Relaxed surfaces of V5Mn4Os (P4/mmm)

Miller indices refer to the conventional cell with roughly a = 2.9 Å, c = 14.6 Å. A slab's termination, or an adsorbate's site, needn't be the most stable one. Unless it was free, the lattice is the bulk crystal's, which may come from another functional.

A (110) slab (20 Mn, 5 Os and 25 V atoms, net moment 10.3 μB), relaxed in r2SCAN:
50
Lattice="4.2225 0 0 0 14.9443 0 0 0 23.0049" pbc="T T F"
V 0 0 7.163
V 0 3.012 7.17
V 0 6.037 7.222
V 0 8.907 7.222
V 0 11.932 7.17
Mn 2.111 4.493 7.332
Mn 2.111 10.451 7.332
Mn 2.111 1.504 7.365
Mn 2.111 13.44 7.365
Os 2.111 7.472 7.453
V 2.111 0 9.385
Mn 0 1.495 9.367
V 2.111 2.995 9.383
Mn 0 4.468 9.36
V 2.111 5.955 9.382
V 2.111 8.989 9.382
Mn 0 10.476 9.36
V 2.111 11.949 9.383
Mn 0 13.449 9.367
Os 0 7.472 9.451
V 0 0 11.502
Mn 2.111 1.489 11.502
V 0 2.985 11.502
Mn 2.111 4.45 11.502
V 0 5.935 11.502
Os 2.111 7.472 11.502
V 0 9.009 11.502
Mn 2.111 10.495 11.502
V 0 11.96 11.502
Mn 2.111 13.455 11.502
V 2.111 0 13.62
Mn 0 1.495 13.638
V 2.111 2.995 13.622
Mn 0 4.468 13.645
V 2.111 5.955 13.622
Os 0 7.472 13.554
V 2.111 8.989 13.622
Mn 0 10.476 13.645
V 2.111 11.949 13.622
Mn 0 13.449 13.638
Mn 2.111 1.504 15.64
Os 2.111 7.472 15.552
Mn 2.111 13.44 15.64
Mn 2.111 4.493 15.673
Mn 2.111 10.451 15.673
V 0 0 15.842
V 0 3.012 15.835
V 0 6.037 15.782
V 0 8.907 15.782
V 0 11.932 15.835

A (105) slab (20 Mn, 5 Os and 25 V atoms, net moment 10.7 μB), relaxed in r2SCAN:
50
Lattice="2.9857 0 0 0 21.1234 0 0 0 23.0574" pbc="T T F"
V 0 12.663 7.196
V 0 16.879 7.176
V 0 21.117 7.168
Mn 1.493 2.136 7.324
V 0 4.282 7.303
V 0 8.393 7.261
Mn 1.493 10.548 7.384
Mn 1.493 14.768 7.389
Mn 1.493 18.993 7.35
Os 1.493 6.36 7.495
Mn 1.493 21.115 9.333
V 0 2.094 9.378
V 0 10.566 9.419
Mn 1.493 12.672 9.399
V 0 14.783 9.406
Mn 1.493 16.892 9.371
V 0 19.005 9.376
Os 1.493 4.203 9.468
V 0 6.353 9.459
Mn 1.493 8.49 9.462
Os 1.493 2.121 11.529
Mn 1.493 10.576 11.541
V 0 12.683 11.529
Mn 1.493 14.79 11.516
V 0 16.908 11.502
Mn 1.493 19.01 11.461
V 0 21.116 11.467
V 0 4.25 11.59
Mn 1.493 6.356 11.597
V 0 8.458 11.556
Os 1.493 0.039 13.59
V 0 14.799 13.639
Mn 1.493 16.876 13.595
V 0 19.013 13.598
V 0 2.148 13.68
Mn 1.493 4.251 13.725
V 0 6.36 13.682
Mn 1.493 8.473 13.687
V 0 10.583 13.651
Mn 1.493 12.694 13.659
Os 1.493 19.006 15.563
Mn 1.493 2.106 15.733
Mn 1.493 6.373 15.707
Mn 1.493 10.598 15.668
Mn 1.493 14.818 15.673
V 0 16.973 15.797
V 0 21.083 15.755
V 0 4.249 15.889
V 0 8.487 15.882
V 0 12.702 15.862

A (001) slab (4 Mn, 1 Os and 5 V atoms, net moment 1 μB), relaxed in r2SCAN with the first 4 atoms held:
10
Lattice="2.9857 0 0 0 2.9857 0 0 0 28.0057" pbc="T T F"
V 0 0 11.729
Mn 1.493 1.493 13.216
V 0 0 14.711
Mn 1.493 1.493 16.179
Mn 1.493 1.493 7.202
V 0 0 8.707
Mn 1.493 1.493 10.228
V 0 0 17.66
Os 1.493 1.493 19.2
V 0 0 20.688

A (103) slab (16 Mn, 4 Os and 20 V atoms, net moment 8.2 μB), relaxed in r2SCAN:
40
Lattice="2.9857 0 0 0 17.4231 0 0 0 24.2991" pbc="T T F"
V 0 2.681 7.307
Mn 1.493 11.338 7.28
Mn 1.493 0.609 7.835
V 0 9.15 7.767
V 0 15.882 8.177
Os 1.493 7.207 8.46
V 0 5.142 8.742
Mn 1.493 13.849 8.875
Mn 1.493 3.102 9.325
V 0 11.792 9.312
V 0 1.044 9.821
Mn 1.493 9.778 9.862
Mn 1.493 16.407 10.294
V 0 7.693 10.373
Os 1.493 5.622 10.889
V 0 14.367 10.862
V 0 3.566 11.35
Mn 1.493 12.296 11.399
Mn 1.493 1.537 11.852
V 0 10.237 11.914
Mn 1.493 8.211 12.448
V 0 16.934 12.385
V 0 6.182 12.949
Mn 1.493 14.875 12.9
Os 1.493 4.126 13.411
V 0 12.804 13.438
V 0 2.055 13.926
Mn 1.493 10.764 14.005
Mn 1.493 17.393 14.437
V 0 8.704 14.478
Mn 1.493 6.646 14.974
V 0 15.379 14.987
Mn 1.493 13.322 15.424
V 0 4.606 15.557
Os 1.493 2.542 15.839
V 0 11.289 16.122
V 0 0.598 16.532
Mn 1.493 9.14 16.464
V 0 7.068 16.992
Mn 1.493 15.834 17.019

A (111) slab (20 Mn, 5 Os and 25 V atoms, net moment 9.9 μB), relaxed in r2SCAN with the first 19 atoms held:
50
Lattice="4.2225 0 0 2.1112 15.0927 0 0 0 24.8032" pbc="T T F"
Os 4.222 6.513 10.624
V 2.111 8.022 10.837
Mn 4.222 9.506 11.046
V 2.111 10.959 11.252
Mn 4.222 12.44 11.461
V 2.111 13.911 11.669
Mn 2.111 0.291 11.877
V 4.222 1.771 12.086
Mn 2.111 3.224 12.291
V 4.222 4.708 12.501
Os 2.111 6.217 12.714
V 4.222 7.727 12.927
Mn 2.111 9.21 13.137
V 4.222 10.664 13.342
Mn 2.111 12.144 13.551
V 4.222 13.616 13.759
Mn 2.111 15.088 13.967
V 2.111 1.476 14.176
Mn 4.222 2.929 14.382
Mn 4.222 13.101 7.352
V 2.111 14.58 7.427
Mn 2.111 0.925 7.781
V 4.222 2.456 7.802
Mn 2.111 3.881 8.174
V 4.222 5.419 8.259
Os 2.111 6.808 8.686
V 4.222 8.258 8.679
Mn 2.111 9.759 8.989
V 4.222 11.212 9.112
Mn 2.111 12.733 9.351
V 4.222 14.216 9.578
Mn 4.222 0.607 9.758
V 2.111 2.095 9.988
Mn 4.222 3.553 10.175
V 2.111 5.023 10.396
V 2.111 4.41 14.594
Os 4.222 5.923 14.76
V 2.111 7.426 15.02
Mn 4.222 8.905 15.262
V 2.111 10.361 15.455
Mn 4.222 11.811 15.531
V 2.111 13.25 15.96
Mn 4.222 14.77 15.983
V 4.222 1.184 16.358
Mn 2.111 2.67 16.408
V 4.222 4.19 16.743
Os 2.111 5.648 16.719
V 4.222 7.061 17.145
Mn 2.111 8.582 17.252
V 4.222 10.155 17.472

A (102) slab (16 Mn, 4 Os and 20 V atoms, net moment 6.5 μB), relaxed in r2SCAN with the first 15 atoms held:
40
Lattice="2.9857 0 0 0 16.0932 0 0 0 26.1796" pbc="T T F"
Mn 1.493 10.835 11.152
V 0 15.538 11.424
Os 1.493 4.169 11.704
V 0 8.893 11.983
Mn 1.493 13.596 12.255
V 0 2.2 12.524
Mn 1.493 6.976 12.825
V 0 11.662 13.09
Mn 1.493 0.254 13.354
V 0 5.031 13.655
Mn 1.493 9.727 13.925
V 0 14.43 14.196
Os 1.493 3.061 14.476
V 0 7.785 14.756
Mn 1.493 12.488 15.028
Mn 1.493 9.221 7.245
V 0 7.139 8.068
Mn 1.493 12 8.344
V 0 0.659 8.67
Os 1.493 5.33 9.052
V 0 10.012 9.162
Mn 1.493 14.747 9.493
V 0 3.328 9.685
Mn 1.493 8.105 10.026
V 0 12.788 10.292
Mn 1.493 1.393 10.584
V 0 6.126 10.865
V 0 1.106 15.315
Mn 1.493 5.84 15.581
V 0 10.532 15.859
Mn 1.493 15.216 16.153
V 0 3.902 16.513
Mn 1.493 8.569 16.712
V 0 13.305 17.009
Os 1.493 1.89 17.124
V 0 6.607 17.455
Mn 1.493 11.323 17.778
V 0 0.079 18.118
V 0 9.37 18.616
Mn 1.493 14.076 18.935

A (1 1 10) slab (36 Mn, 9 Os and 45 V atoms, net moment 18.3 μB), relaxed in r2SCAN:
90
Lattice="4.2225 0 0 0 25.8662 0 0 0 24.3736" pbc="T T F"
V 0 18.908 7.238
V 0 24.1 7.249
Mn 0 0.787 7.336
V 0 13.718 7.268
Mn 0 21.445 7.331
V 0 3.435 7.413
V 0 8.466 7.35
Mn 0 11.055 7.391
Mn 0 16.249 7.362
Os 0 5.977 7.574
V 2.111 17.23 8.418
V 2.111 22.417 8.411
V 2.111 1.677 8.46
V 2.111 6.831 8.49
V 2.111 12.052 8.455
Mn 2.111 19.802 8.527
Mn 2.111 24.972 8.525
Os 2.111 4.23 8.575
Mn 2.111 9.44 8.589
Mn 2.111 14.623 8.557
Mn 0 12.924 9.709
V 0 15.51 9.725
Mn 0 18.102 9.672
V 0 20.694 9.702
Mn 0 23.28 9.657
V 0 25.861 9.723
Os 0 2.589 9.776
V 0 5.201 9.802
Mn 0 7.795 9.799
V 0 10.335 9.757
Mn 2.111 16.39 10.926
V 2.111 18.97 10.92
Mn 2.111 21.567 10.894
V 2.111 24.139 10.93
Os 2.111 0.891 10.966
V 2.111 3.473 11.014
Mn 2.111 6.052 11.026
V 2.111 8.615 10.985
Mn 2.111 11.218 10.963
V 2.111 13.791 10.956
V 0 17.257 12.144
Mn 0 19.839 12.109
V 0 22.417 12.138
V 0 1.745 12.236
V 0 6.904 12.23
Mn 0 9.498 12.212
V 0 12.081 12.187
Mn 0 14.663 12.162
Os 0 25.014 12.187
Mn 0 4.322 12.264
Mn 2.111 18.109 13.348
V 2.111 0.022 13.444
Mn 2.111 7.771 13.448
V 2.111 10.37 13.418
Mn 2.111 12.943 13.411
V 2.111 15.546 13.389
V 2.111 20.688 13.36
Os 2.111 23.27 13.408
Mn 2.111 2.594 13.48
V 2.111 5.192 13.454
V 0 8.651 14.648
V 0 13.826 14.616
Mn 0 16.366 14.575
V 0 18.96 14.572
Os 0 21.572 14.597
Mn 0 0.881 14.717
V 0 3.468 14.672
Mn 0 6.059 14.702
Mn 0 11.237 14.664
V 0 24.167 14.651
Mn 2.111 4.359 15.847
Mn 2.111 9.538 15.816
Mn 2.111 14.721 15.785
Os 2.111 19.931 15.799
Mn 2.111 25.056 15.848
V 2.111 12.109 15.919
V 2.111 17.33 15.884
V 2.111 22.485 15.913
V 2.111 1.744 15.962
V 2.111 6.931 15.955
Os 0 18.184 16.799
Mn 0 2.716 17.042
Mn 0 7.912 17.011
Mn 0 13.106 16.983
V 0 15.695 17.023
V 0 20.726 16.961
Mn 0 23.374 17.037
V 0 0.061 17.125
V 0 5.254 17.136
V 0 10.443 17.106

A (215) slab (36 Mn, 9 Os and 45 V atoms, net moment 16.3 μB), relaxed in r2SCAN:
90
Lattice="6.6763 0 0 0 16.3678 0 0 0 24.3408" pbc="T T F"
V 1.3 1.062 7.259
V 5.317 4.302 7.256
V 2.629 7.699 7.331
V 6.641 10.773 7.34
Mn 1.923 12.464 7.309
V 3.966 14.136 7.265
Mn 3.259 2.654 7.386
Mn 0.594 5.959 7.386
Mn 5.93 15.741 7.356
Os 4.659 9.259 7.519
V 5.346 1.624 8.437
V 2.657 4.908 8.432
V 3.991 11.436 8.445
V 1.344 14.727 8.424
Mn 4.655 6.495 8.509
V 6.652 8.171 8.464
Mn 5.997 13.077 8.518
Mn 3.328 16.358 8.547
Mn 0.655 3.257 8.56
Os 1.947 9.811 8.551
Mn 0.671 0.542 9.69
V 2.673 2.176 9.732
Mn 4.671 3.81 9.698
V 6.67 5.451 9.73
Mn 2.01 7.057 9.727
V 4.013 8.713 9.742
V 1.342 12.026 9.712
Mn 3.349 13.662 9.682
V 5.344 15.269 9.717
Os 6.01 10.379 9.792
Mn 4.681 1.095 10.937
V 6.672 2.718 10.946
Mn 2.007 4.36 10.949
V 4 5.998 10.945
V 5.346 12.572 10.93
Mn 0.677 14.212 10.913
V 2.672 15.82 10.936
Mn 6.013 7.612 10.968
V 1.337 9.244 10.958
Os 3.353 10.914 10.962
V 2.666 13.126 12.138
Mn 4.68 14.754 12.137
Mn 2.006 1.635 12.169
V 4.006 3.268 12.17
Mn 6.006 4.9 12.172
V 1.332 6.54 12.18
Mn 3.332 8.149 12.204
V 5.345 9.778 12.203
Os 0.668 11.452 12.17
V 0.003 16.363 12.161
V 4.012 0.538 13.396
Mn 6.005 2.176 13.392
V 1.339 3.818 13.395
Mn 3.33 5.441 13.404
V 5.34 7.084 13.405
Mn 0.659 8.692 13.428
V 2.666 10.331 13.41
Os 4.659 11.99 13.379
V 6.674 13.659 13.382
Mn 1.998 15.292 13.372
Os 2.002 12.525 14.549
V 1.342 1.084 14.611
Mn 3.34 2.726 14.643
V 5.339 4.36 14.609
V 2.668 7.635 14.623
V 6.669 10.877 14.629
V 3.999 14.191 14.598
Mn 6.002 15.846 14.613
Mn 0.665 5.993 14.651
Mn 4.663 9.241 14.659
Mn 3.356 0.04 15.832
Mn 0.68 3.279 15.78
Mn 4.684 6.545 15.794
Mn 2.015 9.827 15.822
Os 6.065 13.092 15.79
V 5.354 1.628 15.909
V 2.666 4.912 15.904
V 6.668 8.176 15.916
V 4.02 11.468 15.896
V 1.359 14.733 15.877
Os 3.353 13.645 16.822
Mn 0.741 0.577 16.954
Mn 4.753 3.882 16.955
Mn 2.081 7.163 16.985
Mn 6.089 10.44 17.032
V 1.37 12.131 17.001
V 5.383 15.204 17.01
V 2.695 2.234 17.085
V 0.035 5.474 17.082
V 4.046 8.767 17.075

A (112) slab (24 Mn, 6 Os and 30 V atoms, net moment 9.6 μB), relaxed in r2SCAN with the first 24 atoms held:
60
Lattice="4.2225 0 0 0 15.5294 0 0 0 26.346" pbc="T T F"
Os 2.111 6.043 10.939
V 2.111 13.807 10.939
Mn 0 15.238 11.343
V 0 7.509 11.354
V 2.111 1.147 11.75
Mn 2.111 8.952 11.761
Mn 0 2.56 12.149
V 0 10.364 12.16
V 2.111 4.002 12.556
Mn 2.111 11.803 12.567
Os 0 5.469 12.971
V 0 13.233 12.971
V 2.111 6.935 13.385
Mn 2.111 14.664 13.375
V 0 0.573 13.782
Mn 0 8.377 13.793
Mn 2.111 1.986 14.181
V 2.111 9.79 14.192
V 0 3.428 14.588
Mn 0 11.229 14.598
Os 2.111 4.894 15.003
V 2.111 12.659 15.003
V 0 6.361 15.417
Mn 0 14.09 15.407
Mn 0 0.975 7.332
V 0 8.492 7.329
V 2.111 2.415 7.643
Mn 2.111 10.055 7.775
V 0 11.501 7.987
Mn 0 3.794 8.158
V 2.111 5.319 8.408
Mn 2.111 12.907 8.564
V 0 14.366 8.833
Os 0 6.659 8.997
Mn 2.111 0.304 9.297
V 2.111 8.044 9.261
V 0 1.74 9.706
Mn 0 9.522 9.695
Mn 2.111 3.168 10.087
V 2.111 10.924 10.119
V 0 4.59 10.518
Mn 0 12.371 10.517
Mn 2.111 7.813 15.836
V 2.111 15.527 15.827
Mn 0 1.399 16.233
V 0 9.222 16.225
V 2.111 2.853 16.637
Mn 2.111 10.659 16.659
V 0 12.101 17.05
Os 0 4.374 17.058
Mn 2.111 13.494 17.325
V 2.111 5.738 17.46
Mn 0 7.215 17.785
V 0 14.869 17.956
Mn 2.111 0.756 18.233
V 2.111 8.622 18.332
V 0 2.316 18.627
Mn 0 10.103 18.57
Os 2.111 3.589 18.817
V 2.111 11.647 19.023
